Computed properties of K4Ca4BiAs3 (I4mm)

This crystal was modelled from KCaAs (P4/nmm; itself a constructed crystal) by replacing 25% of the As by Bi in an ordered pattern.

Method
The geometry is from r2SCAN (500 eV cutoff) under symmetry constraints. Values from PBEsol follow a separate relaxation.

Computing times, on virtual CPUs of a shared Intel Xeon server
Method | k-points | One run
r2SCAN | 4×4×4 | 3.3 min on 2 CPUs
PBEsol | 4×4×4 | 3.6 min on 1 CPU
r2SCAN+SOC | 4×4×4 | 8.8 min on 2 CPUs
HSE06 | 2×2×2 | 2.9 min on 1 CPU
One run is the wall time to compute the 12-atom cell from scratch, at fixed geometry with those k-points, plus any analysis of its bands, orbitals and charges, which differs between methods.

Spin-orbit coupling is left out of the properties listed below, though the crystal holds Bi.

Structure
The crystal is tetragonal (I4mm). Its primitive cell in POSCAR format:
K4Ca4BiAs3
1.0
-5.1817 5.1817 0
-5.1817 -5.1817 0
5.1817 0 7.8778
K Ca Bi As
4 4 1 3
Direct
0.925 0.925 0.3499
0.4456 0.4456 0.3912
0.5609 0.0609 0.6219
0.0609 0.5609 0.6219
0.0005 0.0005 0.0077
0.5073 0.5073 0.0077
0.0005 0.5073 0.0077
0.5073 0.0005 0.0077
0.1392 0.1392 0.7783
0.6621 0.6621 0.8242
0.3454 0.8454 0.1909
0.8454 0.3454 0.1909

Properties
Property | Method and value
Band gap (eV) | r2SCAN gives 1.74, PBEsol gives 1.26
Formation energy (eV/atom) | r2SCAN gives −0.993, PBEsol gives −0.805
Volume per atom (Å³) | r2SCAN gives 35.25, PBEsol gives 34.36
Harmonic-mean electron mass (m_e) | r2SCAN gives 0.246
Long-wavelength refractive index | r2SCAN gives 2.33, PBEsol gives 2.50

In r2SCAN the gap is indirect; the valence edge is mainly As p and Bi p; the conduction edge is mainly K s and As s.

Stability
At 0 K, r2SCAN finds no imaginary vibration at the zone centre. Its r2SCAN energy of mixing from KCaAs and KCaBi in the P4/nmm structure is +9 meV/atom.